Relaxed structures from a DFT study of S on Si's site in SiGe (F-43m)

They can include metastable forms and reference structures, such as a clean host or a free molecule. Learned potentials proposed many of the starting structures, and made any amorphous part.

A periodic cell (Ge128SSi127, charge +2), relaxed in HSE06:
256
Lattice="-11.1025 11.1025 11.1025 11.1025 -11.1025 11.1025 11.1025 11.1025 -11.1025" pbc="T T T"
Si 9.714 9.715 -9.714
Ge 8.325 8.33 -8.325
Ge 8.325 13.868 -8.325
Si 9.712 6.944 -6.937
Si 6.936 9.716 -6.936
Si 9.716 12.485 -6.937
Si 6.941 15.26 -6.941
Ge 13.878 5.553 -5.55
Ge 11.102 8.329 -5.55
Ge 8.326 11.101 -5.55
Ge 5.55 13.877 -5.55
Ge 8.327 5.557 -5.549
Ge 5.547 8.326 -5.547
Si 4.159 4.167 -4.159
Si 6.937 6.943 -4.16
Si 12.486 6.938 -4.166
Si 4.16 9.721 -4.16
Si 9.714 9.715 -4.163
Si 6.942 12.492 -4.166
Si 4.167 15.27 -4.167
Ge 2.776 2.774 -2.776
Ge 8.327 2.778 -2.769
Ge 13.878 2.776 -2.774
Ge 11.103 5.548 -2.779
Ge 16.65 5.548 -2.779
Ge 5.552 5.551 -2.776
Ge 2.774 8.315 -2.774
Ge 8.328 8.327 -2.776
Ge 13.872 8.327 -2.777
Ge 5.557 11.102 -2.777
Ge 11.1 11.103 -2.776
Ge 2.779 13.882 -2.779
Si 4.16 1.389 -1.384
Si 9.712 1.389 -1.382
Si 1.385 4.158 -1.385
Si 6.937 4.166 -1.384
Si 12.486 4.161 -1.389
Si 18.031 4.151 -1.397
Si 4.169 6.942 -1.385
Si 9.713 6.936 -1.39
Si 15.253 6.929 -1.397
Si 6.944 9.717 -1.389
Si 12.485 9.713 -1.389
Si 1.401 9.757 -1.401
Si 4.176 12.5 -1.397
Si 1.397 15.279 -1.397
Ge 0.062 8.264 -0.062
Ge 2.776 -0.002 0
Ge 8.325 0.002 0.003
Ge 13.878 0 0.002
Ge 0.001 2.765 -0.001
Ge 5.547 2.779 0
Ge 11.102 2.776 0.002
Ge 16.651 2.77 0.001
Ge 13.872 5.549 0.001
Ge 2.774 5.552 -0.011
Ge 8.328 5.551 0
Ge 5.561 8.325 -0.001
Ge 11.099 8.325 -0.001
Ge 2.804 11.105 -0.002
Ge 8.329 11.104 -0.001
Ge 0.002 13.906 -0.002
Ge 5.557 13.88 0.001
Ge 2.777 16.66 0.001
Ge 0.001 19.432 -0.001
Si 1.4 12.504 1.347
Si 4.163 -1.388 1.388
Si 9.714 -1.388 1.388
Si 15.266 -1.388 1.388
Si 1.389 1.383 1.39
Si 6.936 1.391 1.389
Si 12.493 1.391 1.387
Si 18.04 1.383 1.386
Si -1.388 4.146 1.388
Si 4.16 4.166 1.395
Si 9.714 4.163 1.388
Si 15.268 4.166 1.382
Si 1.401 6.926 1.431
Si 6.944 6.938 1.39
Si 12.485 6.938 1.386
S -1.389 9.715 1.388
Si 4.181 9.715 1.388
Si 9.714 9.715 1.388
Si 6.944 12.492 1.386
Si -1.388 15.284 1.388
Si 4.16 15.263 1.382
Si 1.389 18.047 1.386
Ge 2.776 -2.774 2.776
Ge 13.878 -2.776 2.774
Ge 0.001 -0.003 2.778
Ge 5.55 0 2.774
Ge 11.104 0.002 2.773
Ge 16.653 -0.002 2.776
Ge 2.777 2.77 2.776
Ge 8.326 2.776 2.774
Ge 13.881 2.779 2.777
Ge 0.002 5.523 2.779
Ge 5.557 5.549 2.776
Ge 11.1 5.551 2.776
Ge -2.838 8.265 2.838
Ge 2.804 8.325 2.779
Ge 8.329 8.325 2.778
Ge 13.868 8.325 2.778
Ge 5.561 11.104 2.778
Ge 0.061 11.164 2.838
Ge -2.779 13.906 2.779
Ge 2.774 13.877 2.788
Ge 0.001 16.664 2.778
Ge 5.547 16.65 2.777
Si 15.263 -4.16 4.165
Si 1.39 -1.389 4.167
Si 6.937 -1.39 4.159
Si 12.491 -1.386 4.159
Si 4.166 1.384 4.165
Si 9.716 1.389 4.159
Si 15.268 1.389 4.16
Si 1.397 4.151 4.174
Si 6.942 4.161 4.165
Si 12.491 4.166 4.161
Si -1.347 6.926 4.177
Si 4.176 6.929 4.174
Si 9.715 6.936 4.167
Si 15.26 6.942 4.161
Si 1.401 9.673 4.177
Si 6.944 9.713 4.165
Si 12.485 9.717 4.165
Si -4.177 9.756 4.177
Si -1.43 12.504 4.177
Si 4.169 12.488 4.161
Si -4.174 15.279 4.174
Si 1.385 15.272 4.161
Si 6.937 15.263 4.16
Si 4.16 18.04 4.16
Ge 5.549 -2.775 5.546
Ge 11.104 -2.777 5.542
Ge 8.325 0.002 5.542
Ge 13.88 0 5.546
Ge 11.102 2.778 5.546
Ge 13.878 -5.552 5.55
Ge 2.779 0.001 5.555
Ge -0.001 2.77 5.554
Ge 5.55 2.776 5.55
Ge 2.779 5.548 5.555
Ge 8.326 5.548 5.555
Ge -2.788 5.552 5.551
Ge 13.876 5.551 5.552
Ge -5.551 8.315 5.551
Ge 0.002 8.324 5.58
Ge 5.557 8.327 5.554
Ge 11.1 8.327 5.552
Ge -2.779 11.105 5.58
Ge 2.774 11.114 5.551
Ge 8.328 11.103 5.552
Ge -5.555 13.882 5.555
Ge 0.011 13.877 5.551
Ge 5.552 13.879 5.552
Si 9.708 -6.936 6.942
Si 6.929 -4.173 6.927
Si 12.487 -4.161 6.934
Si 4.166 -1.394 6.942
Si 9.714 -1.388 6.922
Si 1.389 1.384 6.943
Si 6.941 1.385 6.934
Si 12.5 1.398 6.927
Si -1.382 4.166 6.937
Si 4.167 4.16 6.943
Si 9.721 4.161 6.942
Si -4.161 6.942 6.945
Si 6.942 6.938 6.943
Si 12.491 6.943 6.937
Si -6.937 9.721 6.937
Si 4.16 9.708 6.937
Si 9.714 9.715 6.94
Si 1.385 12.488 6.945
Si 6.937 12.487 6.937
Si -1.395 15.263 6.937
Si 4.159 15.262 6.936
Si 1.397 6.929 6.952
Si -1.388 9.715 6.957
Si -4.174 12.5 6.952
Ge 11.114 -5.55 8.328
Ge 8.324 -2.778 8.299
Ge 5.552 0.012 8.329
Ge 11.104 0.003 8.299
Ge -2.777 2.779 8.324
Ge 2.774 2.776 8.327
Ge 8.315 2.775 8.329
Ge -0.001 5.549 8.333
Ge -5.552 5.551 8.329
Ge 5.55 5.553 8.327
Ge 11.102 5.557 8.325
Ge -8.324 8.326 8.324
Ge -2.778 8.325 8.338
Ge 2.777 8.327 8.333
Ge 8.326 8.329 8.327
Ge -5.554 11.102 8.333
Ge 0.001 11.104 8.338
Ge 5.547 11.103 8.324
Ge 11.102 11.101 8.327
Ge 8.327 13.872 8.325
Si 9.672 -4.177 9.702
Si 6.925 -1.429 9.702
Si -1.387 1.391 9.712
Si 4.157 1.385 9.718
Si 9.756 1.401 9.702
Si -4.16 4.166 9.714
Si 1.389 4.161 9.719
Si 6.941 4.169 9.718
Si -6.937 6.943 9.714
Si -1.386 6.938 9.72
Si 4.166 6.938 9.719
Si 9.716 6.944 9.714
Si -9.712 9.716 9.712
Si -4.165 9.717 9.72
Si 1.389 9.713 9.72
Si 6.936 9.714 9.712
Si 4.16 12.487 9.714
Si 9.712 12.485 9.714
Ge 8.266 0.061 11.042
Ge 8.324 -5.58 11.101
Ge 5.523 -2.778 11.1
Ge 2.765 0.002 11.101
Ge -0.002 2.776 11.103
Ge 5.552 2.775 11.091
Ge 2.779 5.548 11.102
Ge -2.776 5.551 11.105
Ge 8.325 5.561 11.101
Ge -5.552 8.327 11.105
Ge 0.001 8.325 11.106
Ge 5.55 8.329 11.103
Ge 8.325 11.1 11.101
Si 6.925 -4.177 12.449
Si 4.145 -1.388 12.491
Si 1.382 1.389 12.493
Si 6.926 1.401 12.532
Si -1.388 4.163 12.491
Si 4.166 4.161 12.497
Si -4.167 6.936 12.49
Si 1.39 6.936 12.492
Si 6.937 6.944 12.493
Ge 5.552 -5.55 13.89
Ge -0.003 0.002 13.88
Ge 5.523 0.003 13.881
Ge -2.774 2.776 13.879
Ge 2.77 2.778 13.878
Ge 0 5.551 13.877
Ge 5.549 5.557 13.878
Ge -2.778 8.325 13.876
Si -1.389 1.391 15.269
Si 4.15 1.398 15.276
Si 1.384 4.166 15.268
Si -1.39 6.938 15.261
Ge -2.776 5.549 16.649
Ge 2.77 0 16.656
Ge 0 2.779 16.658
Si 1.384 1.389 18.045

A periodic cell (Ge128SSi127, charge +1, net moment 1 μB), relaxed in HSE06:
256
Lattice="-11.1025 11.1025 11.1025 11.1025 -11.1025 11.1025 11.1025 11.1025 -11.1025" pbc="T T T"
Si 9.713 9.718 -9.713
Ge 8.324 8.331 -8.326
Si 9.708 6.947 -6.933
Si 6.937 9.717 -6.937
Ge 5.55 8.327 -5.551
Ge 8.326 11.103 -5.551
Ge 5.553 13.878 -5.555
Ge 8.324 5.554 -5.549
Ge 13.882 5.553 -5.549
Ge 11.102 8.331 -5.549
Si 4.16 4.165 -4.161
Si 9.708 4.17 -4.155
Si 15.263 4.161 -4.162
Si 6.936 6.942 -4.16
Si 12.486 6.94 -4.162
Si 9.713 9.717 -4.161
Si 6.94 12.494 -4.165
Si 4.169 15.272 -4.171
Ge 2.775 2.775 -2.775
Ge 8.324 2.776 -2.771
Ge 13.879 2.777 -2.77
Ge 5.55 5.551 -2.775
Ge 11.102 5.553 -2.771
Ge 2.78 8.325 -2.777
Ge 8.326 8.327 -2.775
Ge 5.553 11.098 -2.777
Si 4.163 1.389 -1.388
Si 9.713 1.389 -1.385
Si 15.266 1.386 -1.385
Si 6.937 4.165 -1.385
Si 12.488 4.164 -1.385
Si 18.039 4.161 -1.389
Si 4.161 6.937 -1.385
Si 9.713 6.941 -1.385
Si 15.263 6.937 -1.389
Si 6.94 9.717 -1.385
Si 4.175 12.516 -1.399
Si 1.413 15.278 -1.399
Ge 2.845 11.033 -0.069
Ge 2.775 0.002 0
Ge 8.326 0 0.001
Ge 13.878 0 0.002
Ge 19.429 0.001 0.001
Ge -0.001 2.774 0
Ge 5.551 2.775 0.001
Ge 11.102 2.776 0.002
Ge 16.653 2.775 0.001
Ge 2.776 5.546 -0.001
Ge 8.326 5.551 0.001
Ge 13.877 5.551 0.001
Ge 5.553 8.325 -0.004
Ge 11.103 8.327 0.001
Ge 8.332 11.101 -0.001
Ge 5.568 13.88 -0.002
Ge 2.777 16.671 -0.002
Si 4.164 -1.385 1.387
Si 9.714 -1.388 1.387
Si 15.266 -1.388 1.389
Si 1.387 1.388 1.388
Si 6.939 1.388 1.388
Si 12.49 1.388 1.388
Si 18.041 1.388 1.388
Si 4.164 4.161 1.39
Si 9.714 4.164 1.389
Si 15.266 4.164 1.387
Si 1.387 6.929 1.388
Si 6.94 6.937 1.392
Si 12.49 6.939 1.388
Si 4.175 9.702 1.414
Si 9.717 9.714 1.39
S 1.387 12.491 1.389
Si 6.949 12.49 1.388
Si -1.401 15.278 1.414
Si 4.174 15.277 1.362
Si 1.387 18.052 1.388
Ge 2.776 -2.77 2.777
Ge 8.326 -2.776 2.776
Ge 13.877 -2.776 2.775
Ge -0.001 0.002 2.776
Ge 5.551 0.001 2.776
Ge 11.102 0 2.774
Ge 16.653 0 2.775
Ge -2.776 2.775 2.776
Ge 2.775 2.774 2.776
Ge 8.326 2.775 2.775
Ge 13.878 2.776 2.774
Ge -0.002 5.546 2.777
Ge 5.553 5.547 2.776
Ge 11.102 5.551 2.775
Ge -2.778 8.326 2.781
Ge 2.777 8.31 2.778
Ge 8.33 8.325 2.776
Ge -0.069 11.034 2.845
Ge 5.568 11.1 2.778
Ge 2.843 13.946 2.845
Ge -0.003 16.671 2.778
Si 4.161 -4.162 4.162
Si 15.263 -4.162 4.165
Si 1.386 -1.385 4.165
Si 6.937 -1.389 4.161
Si 12.488 -1.389 4.161
Si -1.389 1.389 4.164
Si 4.163 1.387 4.164
Si 9.713 1.386 4.161
Si 15.266 1.389 4.161
Si -4.162 4.165 4.161
Si 1.389 4.161 4.165
Si 6.94 4.161 4.165
Si 12.491 4.164 4.161
Si -1.386 6.937 4.162
Si 4.169 6.931 4.17
Si 9.717 6.937 4.165
Si 1.413 9.703 4.176
Si 6.947 9.708 4.17
Si -1.4 12.516 4.176
Si 4.175 12.464 4.176
Si -4.172 15.272 4.17
Si 1.361 15.278 4.176
Ge 11.102 -2.778 5.548
Ge 8.324 0 5.548
Ge 13.879 -0.001 5.546
Ge 11.101 2.777 5.546
Ge 13.878 5.553 5.548
Ge 8.326 -5.552 5.551
Ge 13.877 -5.551 5.552
Ge 5.55 -2.776 5.551
Ge 2.775 0.001 5.552
Ge 0 2.775 5.552
Ge 5.551 2.775 5.552
Ge 2.775 5.547 5.554
Ge -2.776 5.551 5.551
Ge 8.327 5.551 5.552
Ge -5.552 8.327 5.551
Ge -0.005 8.325 5.553
Ge 5.553 8.325 5.554
Ge 11.102 8.327 5.552
Ge -2.778 11.098 5.553
Ge 2.777 11.101 5.569
Ge 8.33 11.102 5.554
Ge -5.556 13.878 5.554
Ge -0.003 13.88 5.569
Ge 5.552 13.883 5.553
Si 6.936 -4.166 6.937
Si 12.486 -4.165 6.938
Si 4.161 -1.389 6.938
Si 9.708 -1.394 6.932
Si 15.263 -1.386 6.938
Si 1.387 1.388 6.939
Si 6.937 1.384 6.938
Si 12.49 1.388 6.929
Si -1.386 4.165 6.938
Si 4.164 4.161 6.941
Si 9.716 4.161 6.938
Si -4.161 6.942 6.937
Si 1.391 6.938 6.941
Si 6.941 6.936 6.942
Si 12.494 6.941 6.938
Si -6.938 9.717 6.938
Si -1.386 9.717 6.941
Si 4.169 9.709 6.948
Si 9.717 9.713 6.941
Si -4.166 12.494 6.941
Si 1.387 12.49 6.95
Si 6.94 12.486 6.941
Ge 8.326 -8.327 8.327
Ge 5.55 -5.552 8.327
Ge 11.102 -5.555 8.325
Ge 2.775 -2.776 8.327
Ge 8.324 -2.778 8.325
Ge 0 0 8.327
Ge 5.547 0 8.325
Ge 11.1 -0.002 8.311
Ge -2.772 2.776 8.325
Ge 2.774 2.775 8.327
Ge 8.325 2.78 8.326
Ge 13.88 2.778 8.311
Ge -5.549 5.554 8.325
Ge 0 5.551 8.327
Ge 5.551 5.551 8.328
Ge 11.097 5.553 8.325
Ge -8.327 8.331 8.325
Ge -2.776 8.327 8.327
Ge 2.775 8.325 8.331
Ge 8.327 8.327 8.328
Ge -5.552 11.103 8.327
Ge -0.002 11.101 8.333
Ge 5.553 11.102 8.331
Si 9.714 -9.716 9.715
Si 12.488 -6.942 9.714
Si 9.708 -4.171 9.709
Si 1.386 -1.388 9.715
Si 6.931 -1.394 9.709
Si 12.464 -1.399 9.703
Si -1.386 1.389 9.714
Si 4.16 1.386 9.714
Si 9.703 1.362 9.704
Si -4.156 4.17 9.709
Si 1.388 4.164 9.715
Si 6.937 4.161 9.717
Si -6.934 6.947 9.709
Si -1.386 6.941 9.714
Si 4.164 6.937 9.718
Si 9.716 6.941 9.717
Si -9.714 9.718 9.714
Si -4.162 9.717 9.714
Si 1.389 9.714 9.718
Si 6.94 9.713 9.718
Ge 11.033 2.846 11.034
Ge 8.324 -5.555 11.103
Ge 5.547 -2.778 11.103
Ge 11.1 -2.792 11.101
Ge 2.773 0 11.103
Ge 8.31 -0.002 11.101
Ge 0.001 2.776 11.103
Ge 5.545 2.777 11.102
Ge -2.773 5.553 11.103
Ge 2.774 5.551 11.103
Ge 8.324 5.553 11.098
Ge -5.55 8.331 11.103
Ge 0 8.327 11.104
Ge 5.551 8.327 11.103
Ge 11.101 8.333 11.102
Si 9.713 -6.942 12.489
Si 6.937 -4.165 12.487
Si 4.16 -1.389 12.489
Si 9.703 -1.399 12.465
Si 1.387 1.388 12.491
Si 6.928 1.388 12.491
Si -1.386 4.164 12.489
Si 4.16 4.164 12.492
Si -4.163 6.94 12.487
Si 1.387 6.939 12.491
Si 6.937 6.941 12.495
Ge 5.551 -5.551 13.878
Ge 2.774 -2.776 13.878
Ge 0.001 0 13.879
Ge 5.545 -0.001 13.88
Ge -2.771 2.777 13.88
Ge 2.773 2.776 13.879
Ge 8.309 2.778 13.88
Ge -5.551 5.553 13.883
Ge 0 5.551 13.878
Ge 5.547 5.553 13.879
Si 4.164 -4.162 15.264
Si 1.388 -1.388 15.267
Si 6.937 -1.386 15.264
Si -1.386 1.386 15.267
Si 4.16 1.389 15.267
Si -4.162 4.161 15.264
Si 1.386 4.164 15.267
Si -1.39 6.937 15.264
Ge 2.774 0 16.654
Ge 0 2.775 16.654
Si 1.387 1.388 18.042
Si -1.39 4.161 18.04
Ge 0 0.001 19.43

A periodic cell (Ge128SSi127), relaxed in HSE06:
256
Lattice="-11.1025 11.1025 11.1025 11.1025 -11.1025 11.1025 11.1025 11.1025 -11.1025" pbc="T T T"
Si 9.714 9.715 -9.713
Ge 8.324 8.329 -8.326
Si 9.711 6.943 -6.936
Si 6.937 9.716 -6.937
Ge 8.329 11.104 -5.554
Ge 5.553 13.879 -5.553
Ge 8.325 5.552 -5.55
Ge 13.876 5.554 -5.548
Ge 5.549 8.329 -5.549
Ge 11.101 8.329 -5.549
Si 4.161 4.165 -4.162
Si 9.711 4.166 -4.159
Si 6.937 6.941 -4.161
Si 12.487 6.944 -4.158
Si 4.161 9.717 -4.16
Si 9.713 9.716 -4.162
Si 6.944 12.493 -4.168
Si 4.166 15.269 -4.167
Ge 2.775 2.776 -2.775
Ge 8.324 2.777 -2.773
Ge 13.878 2.776 -2.774
Ge 16.651 5.549 -2.777
Ge 5.549 5.553 -2.773
Ge 11.101 5.553 -2.773
Ge 8.324 8.329 -2.773
Ge 5.554 11.105 -2.778
Si 4.161 1.389 -1.386
Si 9.714 1.389 -1.387
Si 15.266 1.387 -1.387
Si 1.386 4.163 -1.388
Si 6.937 4.165 -1.386
Si 12.489 4.164 -1.387
Si 18.04 4.162 -1.389
Si 4.161 6.942 -1.385
Si 9.713 6.94 -1.386
Si 15.264 6.938 -1.389
Si 6.935 9.717 -1.385
Si 4.172 12.502 -1.397
Si 1.399 15.275 -1.397
Ge 2.849 11.029 -0.074
Ge 2.774 0.001 0.001
Ge 8.327 0 0
Ge 13.876 0.001 0.001
Ge 19.429 0 0.001
Ge 0 2.775 0.001
Ge 5.55 2.776 0.001
Ge 11.103 2.775 0.001
Ge 16.653 2.775 0
Ge 2.776 5.55 0
Ge 8.329 5.549 0.002
Ge 13.877 5.551 0
Ge 5.554 8.324 0.002
Ge 11.102 8.327 0.001
Ge 8.328 11.102 0
Ge 5.557 13.88 -0.001
Ge 2.776 16.66 -0.001
Ge -0.001 19.431 0
Si 4.163 -1.387 1.387
Si 9.716 -1.386 1.387
Si 15.263 -1.386 1.389
Si 1.387 1.388 1.388
Si 6.938 1.388 1.388
Si 12.49 1.388 1.388
Si 18.041 1.388 1.388
Si -1.389 4.163 1.387
Si 4.163 4.163 1.389
Si 9.716 4.162 1.389
Si 15.263 4.162 1.387
Si 1.387 6.935 1.388
Si 6.944 6.934 1.391
Si 12.49 6.939 1.388
Si 4.172 9.706 1.4
Si 9.715 9.715 1.389
S 1.387 12.49 1.388
Si 6.942 12.49 1.388
Si -1.397 15.275 1.4
Si 4.172 15.275 1.376
Si 1.387 18.045 1.388
Ge 2.776 -2.774 2.776
Ge 8.329 -2.773 2.774
Ge 13.877 -2.775 2.776
Ge 0 0.001 2.775
Ge 5.55 0 2.775
Ge 11.103 0.001 2.775
Ge 16.653 0 2.776
Ge -2.776 2.776 2.775
Ge 2.774 2.775 2.775
Ge 8.327 2.775 2.776
Ge 13.876 2.775 2.775
Ge -0.001 5.55 2.776
Ge 5.553 5.549 2.777
Ge 16.651 5.549 2.774
Ge 11.102 5.551 2.776
Ge 2.776 8.32 2.777
Ge 8.329 8.325 2.777
Ge -0.075 11.028 2.85
Ge 5.557 11.101 2.777
Ge -0.002 16.66 2.777
Ge 2.849 13.953 2.85
Si 15.264 -4.162 4.165
Si 1.386 -1.387 4.164
Si 6.937 -1.389 4.162
Si 12.489 -1.388 4.163
Si -1.386 1.388 4.162
Si 4.161 1.387 4.162
Si 9.714 1.387 4.163
Si 15.266 1.389 4.163
Si -4.163 4.165 4.162
Si 1.388 4.163 4.164
Si 6.94 4.162 4.165
Si 12.491 4.164 4.163
Si -1.386 6.942 4.161
Si 4.166 6.935 4.166
Si 9.716 6.938 4.165
Si -4.161 9.717 4.161
Si 1.399 9.706 4.173
Si 6.942 9.712 4.166
Si -1.398 12.502 4.173
Si 4.172 12.478 4.173
Si -4.168 15.269 4.166
Si 1.375 15.275 4.173
Si 6.935 15.264 4.161
Si 4.161 18.039 4.161
Ge 5.549 -2.777 5.55
Ge 11.101 -2.778 5.549
Ge 8.324 -0.001 5.549
Ge 5.548 2.774 5.549
Ge -2.774 5.553 5.55
Ge 13.879 5.553 5.549
Ge -5.55 8.329 5.55
Ge 11.104 8.33 5.549
Ge 2.775 0 5.551
Ge 13.878 -0.001 5.55
Ge 0 2.776 5.551
Ge 11.101 2.776 5.55
Ge 2.776 5.549 5.554
Ge 8.328 5.549 5.553
Ge 0.001 8.324 5.555
Ge 5.552 8.326 5.553
Ge -2.779 11.105 5.555
Ge 2.776 11.101 5.558
Ge 8.329 11.101 5.554
Ge -5.554 13.879 5.554
Ge -0.002 13.88 5.558
Ge 5.554 13.876 5.555
Si 6.937 -4.165 6.937
Si 12.487 -4.169 6.934
Si 4.161 -1.389 6.938
Si 9.711 -1.391 6.935
Si 1.387 1.388 6.939
Si 6.933 1.385 6.934
Si 12.49 1.388 6.936
Si -1.387 4.165 6.938
Si 4.164 4.162 6.94
Si 9.716 4.161 6.943
Si -4.162 6.941 6.937
Si 1.39 6.934 6.945
Si 6.94 6.937 6.941
Si 12.492 6.944 6.934
Si -6.938 9.716 6.938
Si -1.386 9.717 6.936
Si 4.166 9.712 6.943
Si 9.716 9.713 6.941
Si -4.169 12.493 6.945
Si 1.387 12.49 6.943
Si 6.944 12.488 6.945
Si 4.161 15.264 6.936
Ge 8.329 -8.328 8.33
Ge 11.101 -5.553 8.325
Ge 2.773 -2.773 8.33
Ge 8.325 -2.777 8.326
Ge 13.875 -2.779 8.324
Ge -0.001 0 8.327
Ge 5.548 -0.001 8.325
Ge 11.1 -0.002 8.321
Ge -2.774 2.777 8.325
Ge 2.775 2.775 8.327
Ge 8.323 2.773 8.324
Ge 13.879 2.777 8.321
Ge 0.001 5.549 8.33
Ge 5.553 5.549 8.329
Ge -5.551 5.552 8.326
Ge 11.104 5.554 8.324
Ge -8.326 8.329 8.325
Ge -2.774 8.329 8.325
Ge 2.776 8.325 8.329
Ge 8.328 8.325 8.329
Ge -5.555 11.104 8.33
Ge -0.001 11.102 8.329
Ge 5.553 11.101 8.329
Si 9.716 -9.715 9.717
Si 9.711 -4.168 9.712
Si 1.386 -1.386 9.717
Si 6.934 -1.391 9.712
Si 12.478 -1.397 9.706
Si -1.388 1.389 9.715
Si 4.162 1.387 9.715
Si 9.705 1.376 9.706
Si -4.16 4.166 9.712
Si 1.388 4.162 9.717
Si 6.942 4.161 9.717
Si -6.937 6.943 9.712
Si -1.387 6.94 9.713
Si 4.164 6.938 9.717
Si 9.716 6.936 9.717
Si -9.714 9.715 9.715
Si -4.163 9.716 9.714
Si 1.388 9.715 9.716
Si 6.94 9.713 9.717
Ge 11.028 2.849 11.029
Ge 8.324 -5.553 11.102
Ge 5.548 -2.778 11.102
Ge 11.1 -2.782 11.101
Ge 2.774 0.001 11.104
Ge 8.32 -0.002 11.101
Ge 0 2.775 11.104
Ge 5.549 2.776 11.102
Ge -2.774 5.553 11.102
Ge 2.775 5.551 11.103
Ge 8.323 5.554 11.105
Ge -5.55 8.329 11.102
Ge 0 8.327 11.103
Ge 5.548 8.33 11.104
Si 6.933 -4.169 12.488
Si 4.162 -1.388 12.489
Si 9.705 -1.397 12.478
Si 1.387 1.388 12.49
Si 6.935 1.388 12.491
Si -1.388 4.164 12.489
Si 4.162 4.164 12.492
Si -4.159 6.944 12.488
Si 1.387 6.939 12.491
Si 6.933 6.944 12.493
Ge 2.775 -2.775 13.878
Ge 8.323 -2.779 13.876
Ge 0 0.001 13.877
Ge 5.549 -0.001 13.879
Ge -2.775 2.776 13.879
Ge 2.774 2.775 13.877
Ge 8.32 2.777 13.88
Ge -5.549 5.554 13.876
Ge -0.001 5.551 13.878
Ge 5.548 5.554 13.879
Si 4.164 -4.162 15.265
Si 1.388 -1.386 15.264
Si -1.388 1.387 15.266
Si 4.162 1.389 15.266
Si 1.387 4.161 15.264
Si -1.39 6.938 15.265
Ge 2.775 0 16.654
Ge -0.001 2.775 16.654
Ge -2.778 5.549 16.652
Ge 2.773 5.549 16.651
Si 1.387 1.388 18.042
Si -1.39 4.162 18.041
Ge 0 0 19.43
